Relaxed point defects in SrTi2O5 (Cmcm)

Each is one defect in a periodic cell, named by the atoms that it adds and removes. Nearby atoms may have rearranged, and its site needn't be the most stable one. Unless it was free, the lattice is the bulk crystal's, which may come from another functional.

One interstitial O atom (O51Sr10Ti20, charge -2), loosely relaxed in HSE06:
81
Lattice="0 0 -10.0269 0 10.0517 0 9.6823 5.0259 0" pbc="T T T"
O 5.762 3.298 -9.763
O 3.944 8.317 -9.766
O 1.932 3.284 -9.666
O 7.764 8.306 -9.669
Ti 0.012 3.635 -9.474
Ti 3.924 3.63 -9.479
Ti 5.783 8.658 -9.476
Ti 8.093 13.756 -9.358
Ti 1.6 8.727 -9.35
O 0.007 5.483 -8.984
O 3.922 5.46 -8.919
O 7.799 5.498 -8.889
O 1.9 10.522 -8.886
O 5.775 10.483 -8.919
O 0.007 8.755 -8.322
Sr 1.958 5.719 -7.563
Sr 7.741 10.757 -7.565
O 3.891 3.208 -7.497
O 0.009 3.312 -7.529
Sr 5.837 5.746 -7.534
O 5.813 8.23 -7.497
Sr 3.862 10.78 -7.532
Sr 0.008 0.906 -7.395
O 2.233 8.157 -7.429
O 7.465 13.191 -7.426
O 7.737 5.421 -6.102
O 0.006 5.482 -6.134
O 3.889 5.454 -6.103
O 1.959 10.442 -6.103
O 5.808 10.478 -6.105
Ti 2.003 8.617 -5.658
Ti 7.701 13.646 -5.655
Ti 0.013 3.648 -5.591
Ti 3.879 3.639 -5.612
Ti 5.825 8.665 -5.613
O 1.945 3.285 -5.347
O 5.779 3.275 -5.265
O 0.006 8.294 -5.325
O 3.919 8.298 -5.267
O 7.751 8.311 -5.338
O 0.009 1.733 -4.711
O 1.96 6.775 -4.681
O 5.826 6.775 -4.656
O 3.871 11.799 -4.663
O 7.737 11.799 -4.682
Ti 0.001 6.459 -4.476
Ti 1.956 1.362 -4.39
Ti 3.888 6.431 -4.391
Ti 7.732 6.39 -4.392
Ti 5.799 11.458 -4.39
O 0.011 4.582 -3.96
O 3.892 4.619 -3.893
O 7.699 4.622 -3.878
O 2 9.648 -3.877
O 5.802 9.65 -3.891
Sr 1.934 4.293 -2.558
O 0 6.754 -2.597
Sr 0.007 9.276 -2.599
Sr 7.764 9.316 -2.565
O 1.936 1.859 -2.508
O 3.852 6.864 -2.479
O 7.764 6.884 -2.507
O 5.838 11.899 -2.479
Sr 5.797 4.296 -2.415
Sr 3.9 9.31 -2.412
O 0.006 4.549 -1.148
O 3.806 4.625 -1.089
O 7.766 4.658 -1.067
O 1.934 9.686 -1.065
O 5.895 9.658 -1.092
Ti 1.934 1.406 -0.576
Ti 0.001 6.398 -0.644
Ti 7.754 6.436 -0.578
Ti 3.837 6.477 -0.524
Ti 5.854 11.502 -0.53
O 0.008 8.284 -0.443
O 0.011 1.781 -0.337
O 5.832 6.768 -0.33
O 3.872 11.797 -0.32
O 1.934 6.787 -0.201
O 7.764 11.813 -0.194

Ti in place of one Sr atom (O50Sr9Ti21, charge +2), loosely relaxed in r2SCAN:
80
Lattice="0 0 -10.0269 0 10.0517 0 9.6823 5.0259 0" pbc="T T T"
O 1.919 3.264 -9.7
O 5.829 3.303 -9.674
O 0.002 8.227 -9.705
O 3.861 8.332 -9.669
O 7.771 8.288 -9.697
Ti 0.007 3.631 -9.582
Ti 3.932 3.631 -9.405
Ti 1.884 8.639 -9.421
Ti 5.767 8.653 -9.405
Ti 7.811 13.663 -9.422
O 0.002 5.34 -8.901
O 3.951 5.446 -8.889
O 5.74 10.466 -8.888
O 8.238 5.5 -8.834
O 1.447 10.525 -8.833
Ti 0.007 0.93 -7.518
O 0.005 2.704 -7.513
O 3.837 3.164 -7.522
Sr 5.992 5.732 -7.519
Sr 1.982 5.775 -7.526
O 5.855 8.188 -7.523
O 2.014 8.273 -7.523
Sr 3.696 10.758 -7.521
Sr 7.706 10.8 -7.524
O 7.681 13.298 -7.525
O 0.003 5.336 -6.153
O 3.947 5.446 -6.157
O 8.243 5.494 -6.215
O 1.447 10.523 -6.214
O 5.742 10.467 -6.156
Ti 3.931 3.629 -5.64
Ti 1.885 8.635 -5.622
Ti 5.768 8.653 -5.638
Ti 7.813 13.664 -5.623
Ti 0.006 3.631 -5.477
O 5.829 3.303 -5.375
O 3.86 8.333 -5.376
O 1.919 3.264 -5.339
O 0.003 8.224 -5.345
O 7.769 8.286 -5.343
O 5.84 6.727 -4.789
O 1.935 6.77 -4.76
O 3.85 11.756 -4.794
O 7.755 11.791 -4.756
Ti 3.913 6.412 -4.454
Ti 5.767 11.435 -4.452
Ti 1.898 1.453 -4.409
Ti 7.783 6.476 -4.404
Ti 9.678 11.456 -4.417
O 0.004 1.84 -4.343
O 7.725 4.63 -3.996
O 1.967 9.659 -3.997
O 0.003 4.616 -3.869
O 3.881 4.604 -3.934
O 5.813 9.627 -3.932
O 2.076 1.809 -2.508
Sr 1.986 4.289 -2.514
Sr 5.822 4.303 -2.507
O 3.921 6.844 -2.508
O 7.612 6.832 -2.511
O 0.002 6.891 -2.511
Sr 3.869 9.326 -2.509
Sr 7.707 9.308 -2.511
Sr 0.005 9.403 -2.507
O 5.764 11.869 -2.508
O 0.005 4.617 -1.154
O 3.875 4.604 -1.084
O 5.815 9.627 -1.086
O 7.726 4.632 -1.022
O 1.969 9.66 -1.021
O 0.004 1.845 -0.675
Ti 1.904 1.453 -0.607
Ti 3.914 6.415 -0.567
Ti 7.786 6.474 -0.6
Ti 5.77 11.433 -0.566
Ti 9.681 11.457 -0.595
O 1.934 6.772 -0.256
O 7.754 11.792 -0.262
O 5.842 6.728 -0.233
O 3.848 11.755 -0.223

Ti in place of one Sr atom (O50Sr9Ti21, atomic moments summing to 1.8 μB), loosely relaxed in r2SCAN:
80
Lattice="0 0 -10.0269 0 10.0517 0 9.6823 5.0259 0" pbc="T T T"
O 9.678 13.29 -9.907
O 1.937 3.262 -9.677
O 7.744 8.293 -9.675
O 5.861 3.312 -9.576
O 3.817 8.333 -9.577
Ti 1.865 8.667 -9.497
Ti 7.838 13.695 -9.492
Ti 0.005 3.568 -9.36
Ti 3.923 3.613 -9.386
Ti 5.778 8.638 -9.387
O 0.004 5.381 -8.878
O 3.925 5.429 -8.867
O 8.153 5.469 -8.866
O 1.539 10.498 -8.869
O 5.755 10.451 -8.87
Ti 0.011 0.116 -7.51
O 0.001 3.012 -7.518
O 3.847 3.125 -7.52
Sr 5.995 5.7 -7.514
Sr 1.96 5.873 -7.516
O 5.833 8.145 -7.518
O 1.589 8.337 -7.516
Sr 3.69 10.732 -7.52
Sr 7.721 10.894 -7.524
O 8.088 13.356 -7.518
O 3.924 5.427 -6.17
O 8.158 5.466 -6.174
O 9.68 10.406 -6.16
O 1.536 10.499 -6.171
O 5.757 10.452 -6.17
Ti 0.002 3.565 -5.68
Ti 3.919 3.614 -5.652
Ti 5.775 8.638 -5.654
O 5.862 3.312 -5.465
O 3.819 8.334 -5.459
Ti 1.861 8.667 -5.541
Ti 7.832 13.69 -5.546
O 1.937 3.264 -5.361
O 7.743 8.29 -5.363
O 9.68 13.291 -5.125
O 5.804 6.747 -4.787
O 3.884 11.777 -4.788
O 1.944 6.736 -4.736
O 7.734 11.762 -4.741
Ti 3.896 6.397 -4.454
Ti 5.781 11.417 -4.458
Ti 1.885 1.482 -4.402
O 0.003 1.849 -4.409
Ti 7.786 6.5 -4.403
Ti 9.676 11.365 -4.42
O 3.885 4.59 -3.936
O 7.711 4.641 -3.935
O 5.797 9.622 -3.931
O 9.681 9.596 -3.913
O 1.969 9.675 -3.931
O 2.072 1.875 -2.509
Sr 1.948 4.337 -2.505
Sr 5.798 4.323 -2.504
O 3.898 6.845 -2.512
O 7.615 6.886 -2.511
Sr 3.879 9.336 -2.506
Sr 7.737 9.342 -2.505
O 9.675 11.827 -2.504
O 5.782 11.878 -2.505
Sr 9.68 14.294 -2.508
O 3.884 4.592 -1.074
O 7.713 4.64 -1.079
O 5.796 9.621 -1.081
O 9.68 9.596 -1.097
O 1.967 9.674 -1.084
Ti 1.879 1.478 -0.605
O 0.003 1.849 -0.603
Ti 7.782 6.498 -0.597
Ti 5.779 11.418 -0.558
Ti 9.673 11.367 -0.593
Ti 3.892 6.396 -0.547
O 1.945 6.74 -0.282
O 7.734 11.758 -0.267
O 5.805 6.751 -0.232
O 3.884 11.777 -0.224

Ti in place of one Sr atom (O50Sr9Ti21, charge +2), loosely relaxed in HSE06:
80
Lattice="0 0 -10.0269 0 10.0517 0 9.6823 5.0259 0" pbc="T T T"
O 1.912 3.256 -9.717
O 5.826 3.298 -9.677
O 0.004 8.218 -9.706
O 3.864 8.324 -9.675
O 7.774 8.282 -9.716
Ti 0.005 3.636 -9.601
Ti 3.932 3.634 -9.407
Ti 1.884 8.637 -9.419
Ti 5.764 8.661 -9.407
Ti 7.814 13.664 -9.418
O 0.002 5.326 -8.908
O 3.944 5.44 -8.899
O 5.745 10.468 -8.9
O 8.24 5.496 -8.835
O 1.444 10.52 -8.834
Ti 0.007 0.912 -7.519
O 0.004 2.667 -7.514
O 3.843 3.178 -7.522
Sr 1.986 5.78 -7.524
Sr 5.99 5.758 -7.519
O 5.852 8.208 -7.522
O 2.009 8.274 -7.523
Sr 3.699 10.782 -7.521
Sr 7.704 10.806 -7.524
O 7.686 13.297 -7.525
O 8.245 5.491 -6.214
O 1.445 10.52 -6.213
O 0.002 5.321 -6.143
O 3.941 5.44 -6.146
O 5.747 10.467 -6.145
Ti 3.933 3.632 -5.638
Ti 1.885 8.635 -5.625
Ti 5.766 8.661 -5.636
Ti 7.818 13.665 -5.628
Ti 0.005 3.636 -5.454
O 5.827 3.297 -5.372
O 3.864 8.324 -5.371
O 1.914 3.256 -5.323
O 0.005 8.215 -5.343
O 7.773 8.281 -5.323
O 5.842 6.741 -4.779
O 1.934 6.783 -4.754
O 3.849 11.767 -4.782
O 7.761 11.807 -4.751
Ti 3.915 6.407 -4.45
Ti 1.892 1.446 -4.406
Ti 7.787 6.47 -4.401
Ti 5.768 11.436 -4.447
Ti 9.68 11.455 -4.408
O 0.004 1.841 -4.348
O 7.725 4.63 -4.008
O 1.967 9.659 -4.009
O 0.003 4.627 -3.863
O 3.881 4.611 -3.934
O 5.812 9.64 -3.933
O 2.055 1.8 -2.508
Sr 1.988 4.274 -2.513
Sr 5.824 4.293 -2.508
O 3.915 6.84 -2.507
O 7.632 6.822 -2.512
O 0.002 6.893 -2.51
Sr 3.866 9.316 -2.509
Sr 7.701 9.296 -2.511
Sr 0.004 9.391 -2.508
O 5.768 11.872 -2.508
O 0.004 4.626 -1.159
O 3.876 4.61 -1.084
O 5.814 9.64 -1.086
O 7.725 4.632 -1.012
O 1.968 9.66 -1.01
O 0.002 1.845 -0.669
Ti 1.897 1.446 -0.611
Ti 0 6.43 -0.604
Ti 3.916 6.409 -0.572
Ti 7.789 6.467 -0.604
Ti 5.769 11.435 -0.573
O 1.932 6.783 -0.263
O 7.76 11.807 -0.267
O 5.844 6.742 -0.242
O 3.846 11.767 -0.237

Ti in place of one Sr atom (O50Sr9Ti21, charge +1, atomic moments summing to 0.9 μB), relaxed in HSE06:
80
Lattice="0 0 -10.0269 0 10.0517 0 9.6823 5.0259 0" pbc="T T T"
O 1.921 3.258 -9.718
O 5.822 3.298 -9.68
O 0.005 8.231 -9.707
O 3.87 8.324 -9.679
O 7.769 8.283 -9.718
Ti 0.007 3.626 -9.539
Ti 3.926 3.632 -9.415
Ti 1.883 8.666 -9.417
Ti 5.77 8.657 -9.416
Ti 7.814 13.691 -9.418
O 0.003 5.344 -8.903
O 3.93 5.439 -8.903
O 8.129 5.487 -8.865
O 1.56 10.513 -8.866
O 5.757 10.466 -8.904
Ti 0.004 0.971 -7.523
O 0.005 2.814 -7.518
O 3.845 3.178 -7.522
Sr 1.977 5.786 -7.522
Sr 5.959 5.755 -7.522
O 5.852 8.208 -7.522
O 1.997 8.259 -7.524
Sr 3.73 10.778 -7.521
Sr 7.712 10.811 -7.524
O 7.7 13.283 -7.525
O 8.128 5.484 -6.181
O 1.56 10.511 -6.18
O 0.002 5.342 -6.145
O 3.93 5.439 -6.141
O 5.76 10.466 -6.141
Ti 3.928 3.629 -5.63
Ti 1.883 8.667 -5.626
Ti 5.771 8.656 -5.628
Ti 7.818 13.696 -5.629
Ti 0.006 3.626 -5.511
O 5.823 3.298 -5.366
O 3.87 8.325 -5.367
O 1.921 3.257 -5.324
O 0.005 8.23 -5.342
O 7.768 8.283 -5.323
O 5.832 6.745 -4.768
O 3.861 11.773 -4.769
O 1.935 6.777 -4.741
O 7.76 11.8 -4.736
Ti 1.903 1.423 -4.422
O 0.004 1.824 -4.411
Ti 3.892 6.413 -4.445
Ti 7.779 6.448 -4.418
Ti 5.793 11.439 -4.444
Ti 9.68 11.444 -4.407
O 7.724 4.612 -3.974
O 1.97 9.639 -3.974
O 0.005 4.619 -3.88
O 3.868 4.615 -3.928
O 5.826 9.642 -3.928
O 2.033 1.784 -2.51
Sr 1.97 4.238 -2.511
Sr 5.815 4.301 -2.508
O 7.656 6.811 -2.511
O 0.002 6.885 -2.509
O 3.911 6.851 -2.507
Sr 3.878 9.329 -2.51
Sr 7.721 9.265 -2.51
Sr 0.005 9.382 -2.507
O 5.774 11.878 -2.508
O 0.006 4.618 -1.139
O 3.866 4.614 -1.09
O 5.826 9.641 -1.09
O 7.724 4.613 -1.044
O 1.971 9.64 -1.043
Ti 1.906 1.422 -0.594
O 0.004 1.826 -0.609
Ti 0.002 6.418 -0.607
Ti 3.894 6.413 -0.578
Ti 7.78 6.446 -0.592
Ti 5.792 11.44 -0.576
O 5.833 6.745 -0.252
O 1.933 6.777 -0.278
O 3.859 11.772 -0.25
O 7.759 11.802 -0.278

Ti in place of one Sr atom (O50Sr9Ti21), relaxed in HSE06:
80
Lattice="0 0 -10.0269 0 10.0517 0 9.6823 5.0259 0" pbc="T T T"
O 9.68 13.279 -10.014
O 1.934 3.246 -9.681
O 7.741 8.272 -9.678
O 5.861 3.302 -9.596
O 3.826 8.32 -9.602
Ti 1.801 8.691 -9.476
Ti 7.88 13.715 -9.474
Ti 0.003 3.563 -9.356
Ti 3.941 3.618 -9.392
Ti 5.751 8.646 -9.393
O 0.001 5.377 -8.888
O 3.938 5.431 -8.881
O 8.149 5.478 -8.873
O 1.538 10.512 -8.873
O 5.744 10.454 -8.884
Ti 0.02 0.057 -7.507
O 0 3.065 -7.518
O 3.858 3.149 -7.52
Sr 5.998 5.735 -7.511
Sr 1.976 5.847 -7.519
O 5.827 8.174 -7.519
O 1.634 8.322 -7.522
Sr 3.686 10.761 -7.517
Sr 7.707 10.862 -7.52
O 8.054 13.335 -7.521
O 0 5.377 -6.15
O 3.935 5.429 -6.157
O 8.162 5.478 -6.173
O 1.536 10.512 -6.172
O 5.745 10.454 -6.155
Ti 0.002 3.561 -5.683
Ti 3.941 3.619 -5.645
Ti 5.752 8.646 -5.645
Ti 1.8 8.693 -5.562
Ti 7.885 13.713 -5.567
O 1.936 3.245 -5.356
O 5.862 3.304 -5.446
O 3.827 8.321 -5.435
O 7.742 8.274 -5.356
O -0.001 8.251 -5.017
O 5.817 6.756 -4.766
O 3.877 11.792 -4.766
O 1.942 6.73 -4.739
O 7.74 11.757 -4.741
Ti 3.871 6.403 -4.462
Ti 5.799 11.428 -4.456
Ti 1.882 1.484 -4.389
O 0 1.844 -4.431
Ti 7.784 6.496 -4.394
Ti 9.674 11.338 -4.414
O 3.876 4.605 -3.94
O 7.704 4.661 -3.942
O 5.806 9.637 -3.934
O 9.681 9.577 -3.917
O 1.977 9.694 -3.94
O 2.027 1.885 -2.507
Sr 1.944 4.345 -2.504
Sr 5.79 4.302 -2.507
O 3.89 6.84 -2.508
O 7.652 6.896 -2.51
Sr 3.886 9.311 -2.508
Sr 7.739 9.347 -2.506
O 9.68 11.781 -2.504
O 5.79 11.878 -2.505
Sr 9.681 14.241 -2.507
O 3.877 4.606 -1.071
O 7.704 4.66 -1.074
O 5.806 9.635 -1.078
O 9.679 9.576 -1.092
O 1.978 9.692 -1.073
Ti 1.884 1.477 -0.609
Ti 7.788 6.492 -0.603
O 9.68 6.869 -0.579
Ti 9.673 11.34 -0.601
Ti 5.802 11.427 -0.557
Ti 3.873 6.402 -0.547
O 1.943 6.73 -0.275
O 5.817 6.759 -0.25
O 7.739 11.754 -0.274
O 3.872 11.792 -0.245

One interstitial Ti atom (O50Sr10Ti21, charge +4), loosely relaxed in r2SCAN:
81
Lattice="0 0 -10.0269 0 10.0517 0 9.6823 5.0259 0" pbc="T T T"
O 5.802 3.284 -9.65
O 0.003 8.289 -9.671
O 7.736 8.284 -9.684
O 1.935 3.283 -9.649
Ti 3.869 3.519 -9.505
O 3.872 8.263 -9.478
Ti 9.624 8.647 -9.477
Ti 1.864 8.66 -9.512
Ti 5.876 8.66 -9.513
Ti 7.795 13.672 -9.48
O 7.75 5.447 -8.965
O 9.669 10.47 -8.965
O 1.907 10.415 -8.898
O 5.837 10.415 -8.898
O 3.869 5.779 -8.783
O 0.01 3.244 -7.522
O 3.868 3.317 -7.523
Sr 1.836 5.068 -7.522
Sr 5.897 5.073 -7.523
Sr 9.631 5.847 -7.524
Ti 3.875 7.26 -7.523
O 2.126 7.945 -7.521
O 5.624 7.946 -7.523
Sr 3.868 10.879 -7.523
Sr 7.799 10.882 -7.521
O 7.726 13.304 -7.523
O 3.869 5.779 -6.262
O 7.751 5.447 -6.081
O 1.906 10.417 -6.146
O 5.836 10.413 -6.149
O 9.671 10.47 -6.08
O 3.873 8.263 -5.567
Ti 9.624 8.647 -5.568
Ti 7.795 13.672 -5.565
Ti 3.871 3.519 -5.54
Ti 1.864 8.658 -5.531
Ti 5.875 8.663 -5.533
O 1.935 3.283 -5.394
O 5.802 3.286 -5.394
O 0.003 8.29 -5.373
O 7.736 8.283 -5.361
O 3.872 11.819 -4.774
O 0.014 1.732 -4.673
O 7.729 11.785 -4.679
O 1.931 6.81 -4.563
O 5.81 6.803 -4.561
Ti 1.866 1.399 -4.452
Ti 0.044 6.385 -4.393
Ti 7.699 6.384 -4.394
Ti 3.874 6.517 -4.385
Ti 5.874 11.452 -4.444
O 3.872 4.671 -4.031
O 0.027 4.563 -3.889
O 7.716 4.557 -3.89
O 1.951 9.603 -3.919
O 5.792 9.603 -3.916
O 1.997 1.781 -2.506
Sr 1.977 4.274 -2.51
Sr 5.769 4.281 -2.509
O 7.818 6.819 -2.509
O 3.869 6.951 -2.509
Sr 7.755 9.291 -2.508
Sr 3.869 9.55 -2.51
O 5.748 11.835 -2.511
O 9.6 11.847 -2.509
Sr 9.672 14.322 -2.51
O 0.029 4.562 -1.128
O 7.717 4.557 -1.129
O 1.951 9.601 -1.1
O 5.791 9.603 -1.101
O 3.873 4.671 -0.987
Ti 1.867 1.4 -0.573
Ti 0.046 6.386 -0.625
Ti 7.702 6.384 -0.627
Ti 3.873 6.518 -0.635
Ti 5.875 11.451 -0.569
O 1.931 6.807 -0.456
O 5.811 6.805 -0.456
O 0.013 1.731 -0.342
O 7.728 11.785 -0.342
O 3.872 11.819 -0.245

One interstitial Ti atom (O50Sr10Ti21, charge +2, atomic moments summing to 1.8 μB), loosely relaxed in r2SCAN:
81
Lattice="0 0 -10.0269 0 10.0517 0 9.6823 5.0259 0" pbc="T T T"
Ti 1.939 5.028 -10.013
O 5.837 3.364 -9.744
O -0.001 8.29 -9.686
O 3.878 8.283 -9.679
O 7.722 8.371 -9.725
O 1.939 3.157 -9.46
Ti 1.937 8.676 -9.371
Ti 5.79 8.685 -9.393
Ti 7.767 13.702 -9.385
Ti 3.959 3.494 -9.327
Ti 9.597 8.53 -9.33
O 0.27 5.445 -8.909
O 3.61 5.442 -8.909
O 7.793 5.45 -8.904
O 1.929 10.453 -8.899
O 5.757 10.474 -8.904
Sr 5.763 5.77 -7.658
Sr 7.792 10.789 -7.659
O 4.005 3.162 -7.495
O 1.943 8.227 -7.495
O 5.795 8.221 -7.511
O 9.552 8.2 -7.492
O 7.764 13.243 -7.522
Sr 9.676 5.725 -7.444
Sr 3.875 10.736 -7.447
Sr 1.936 5.802 -7.133
O 4.002 5.449 -6.092
O 7.666 5.449 -6.121
O 1.934 10.474 -6.097
O 5.887 10.478 -6.121
O 9.551 10.478 -6.09
Ti 3.97 3.605 -5.553
Ti 9.593 8.632 -5.553
Ti 5.854 8.676 -5.606
Ti 7.706 13.712 -5.597
Ti 1.939 8.649 -5.541
O 5.829 3.238 -5.38
O 7.728 8.262 -5.369
O 1.935 3.336 -5.32
O 3.883 8.32 -5.319
O 9.674 13.345 -5.321
O 1.939 6.715 -4.682
O 9.673 6.758 -4.687
O 3.883 11.788 -4.684
O 5.827 6.818 -4.634
O 7.728 11.845 -4.627
Ti 1.935 1.406 -4.458
Ti 3.96 6.446 -4.451
Ti 9.588 11.474 -4.452
Ti 7.701 6.404 -4.396
Ti 5.852 11.425 -4.408
O 4.005 4.6 -3.914
O 7.669 4.603 -3.882
O 1.942 9.63 -3.904
O 5.89 9.636 -3.884
O 9.555 9.631 -3.912
Sr 1.939 4.254 -2.869
Sr 3.883 9.354 -2.561
Sr 9.681 14.394 -2.556
O 1.932 1.827 -2.51
O 4.006 6.879 -2.512
O 7.76 6.855 -2.488
O 5.798 11.886 -2.478
O 9.548 11.916 -2.511
Sr 5.766 4.287 -2.345
Sr 7.794 9.305 -2.348
O 0.264 4.614 -1.093
O 3.608 4.612 -1.095
O 7.798 4.6 -1.097
O 5.766 9.623 -1.098
O 1.947 9.652 -1.105
Ti 3.961 6.552 -0.676
Ti 9.596 11.586 -0.68
Ti 1.938 1.377 -0.631
Ti 7.771 6.39 -0.607
Ti 5.792 11.422 -0.617
O 1.936 6.896 -0.548
O 5.836 6.702 -0.277
O 9.681 6.796 -0.325
O 7.721 11.709 -0.254
O 3.877 11.815 -0.321

One interstitial Ti atom (O50Sr10Ti21, charge +3, atomic moments summing to 0.9 μB), loosely relaxed in r2SCAN:
81
Lattice="0 0 -10.0269 0 10.0517 0 9.6823 5.0259 0" pbc="T T T"
Ti 1.939 5.03 -10.001
O 5.822 3.372 -9.738
O 0 8.294 -9.698
O 3.873 8.283 -9.687
O 7.739 8.388 -9.732
O 1.946 3.166 -9.461
Ti 1.938 8.693 -9.359
Ti 5.796 8.687 -9.386
Ti 7.769 13.714 -9.375
Ti 3.965 3.443 -9.304
Ti 9.612 8.494 -9.312
O 0.332 5.441 -8.906
O 3.546 5.414 -8.9
O 7.791 5.455 -8.904
O 1.934 10.459 -8.898
O 5.763 10.474 -8.907
Sr 5.755 5.772 -7.669
Sr 7.801 10.79 -7.671
O 4.004 3.135 -7.499
O 1.939 8.231 -7.501
O 5.794 8.223 -7.518
O 9.559 8.189 -7.498
O 7.768 13.247 -7.527
Sr 9.671 5.706 -7.433
Sr 3.885 10.703 -7.432
Sr 1.936 5.818 -7.08
O 4.011 5.445 -6.091
O 7.653 5.453 -6.122
O 1.935 10.474 -6.099
O 5.905 10.479 -6.121
O 9.54 10.478 -6.089
Ti 5.859 8.68 -5.603
Ti 7.699 13.718 -5.595
Ti 3.975 3.601 -5.536
Ti 9.587 8.63 -5.537
Ti 1.937 8.655 -5.532
O 5.828 3.23 -5.393
O 7.729 8.254 -5.377
O 1.934 3.339 -5.33
O 3.882 8.32 -5.324
O 9.673 13.347 -5.325
O 1.939 6.716 -4.67
O 9.673 6.758 -4.684
O 3.883 11.786 -4.682
O 5.825 6.827 -4.625
O 7.729 11.856 -4.615
Ti 1.935 1.404 -4.469
Ti 3.966 6.45 -4.464
Ti 9.582 11.48 -4.465
Ti 7.695 6.401 -4.401
Ti 5.858 11.422 -4.412
O 4.014 4.603 -3.912
O 7.651 4.602 -3.884
O 1.94 9.632 -3.905
O 5.903 9.634 -3.885
O 9.547 9.637 -3.91
Sr 1.938 4.243 -2.913
Sr 3.888 9.378 -2.574
Sr 9.67 14.427 -2.572
O 1.936 1.827 -2.509
O 4.002 6.894 -2.505
O 7.761 6.851 -2.483
O 5.794 11.882 -2.474
O 9.549 11.943 -2.504
Sr 5.757 4.284 -2.334
Sr 7.802 9.302 -2.338
O 0.321 4.639 -1.093
O 3.552 4.616 -1.089
O 7.792 4.599 -1.095
O 1.943 9.646 -1.113
O 5.768 9.617 -1.1
Ti 1.935 1.36 -0.65
Ti 3.949 6.581 -0.696
Ti 9.593 11.627 -0.703
Ti 7.764 6.387 -0.614
O 1.93 6.882 -0.552
Ti 5.792 11.409 -0.628
O 0.003 1.768 -0.32
O 5.82 6.683 -0.271
O 7.737 11.7 -0.26
O 3.877 11.807 -0.312

One interstitial Ti atom (O50Sr10Ti21, charge +4), loosely relaxed in HSE06:
81
Lattice="0 0 -10.0269 0 10.0517 0 9.6823 5.0259 0" pbc="T T T"
O 1.934 3.272 -9.656
O 5.804 3.274 -9.653
O 0.006 8.285 -9.69
O 7.734 8.281 -9.698
Ti 3.871 3.5 -9.503
O 3.872 8.261 -9.502
Ti 1.866 8.67 -9.526
Ti 5.875 8.669 -9.527
Ti 9.62 8.654 -9.478
Ti 7.802 13.68 -9.478
O 7.755 5.443 -8.973
O 9.665 10.466 -8.973
O 1.902 10.411 -8.909
O 5.84 10.411 -8.908
O 3.871 5.792 -8.778
O 0.01 3.255 -7.522
O 3.867 3.316 -7.523
Sr 1.83 5.082 -7.523
Sr 5.912 5.078 -7.523
Sr 9.628 5.861 -7.524
Ti 3.87 7.268 -7.523
O 2.139 7.962 -7.521
O 5.604 7.959 -7.523
Sr 3.869 10.859 -7.523
Sr 7.795 10.89 -7.522
O 7.734 13.308 -7.522
O 3.871 5.792 -6.267
O 7.756 5.443 -6.073
O 1.901 10.413 -6.135
O 5.84 10.409 -6.137
O 9.666 10.466 -6.072
Ti 9.62 8.654 -5.567
Ti 7.802 13.68 -5.567
Ti 3.873 3.5 -5.542
O 3.872 8.261 -5.542
Ti 1.865 8.667 -5.517
Ti 5.875 8.672 -5.519
O 1.934 3.272 -5.389
O 5.804 3.275 -5.392
O 0.006 8.286 -5.354
O 7.734 8.28 -5.347
O 3.872 11.825 -4.771
O 0.012 1.741 -4.678
O 7.73 11.797 -4.682
O 1.929 6.816 -4.559
O 5.811 6.811 -4.556
Ti 1.852 1.401 -4.448
Ti 0.048 6.379 -4.388
Ti 7.693 6.378 -4.39
Ti 3.872 6.509 -4.39
Ti 5.887 11.453 -4.44
O 3.872 4.669 -4.053
O 0.031 4.566 -3.894
O 7.713 4.561 -3.895
O 1.949 9.613 -3.916
O 5.794 9.613 -3.914
O 1.983 1.783 -2.506
Sr 1.979 4.27 -2.509
Sr 5.766 4.275 -2.509
O 7.812 6.806 -2.509
O 3.869 6.917 -2.509
Sr 7.76 9.272 -2.508
Sr 3.87 9.512 -2.51
O 5.759 11.836 -2.511
O 9.607 11.836 -2.509
Sr 9.666 14.305 -2.509
O 0.032 4.565 -1.124
O 7.713 4.562 -1.123
O 1.949 9.611 -1.102
O 5.793 9.612 -1.103
O 3.873 4.669 -0.966
Ti 1.853 1.402 -0.578
Ti 0.05 6.38 -0.63
Ti 7.695 6.379 -0.629
Ti 3.871 6.51 -0.63
Ti 5.887 11.452 -0.572
O 1.929 6.814 -0.461
O 5.811 6.813 -0.461
O 0.011 1.741 -0.339
O 7.729 11.797 -0.338
O 3.872 11.825 -0.248
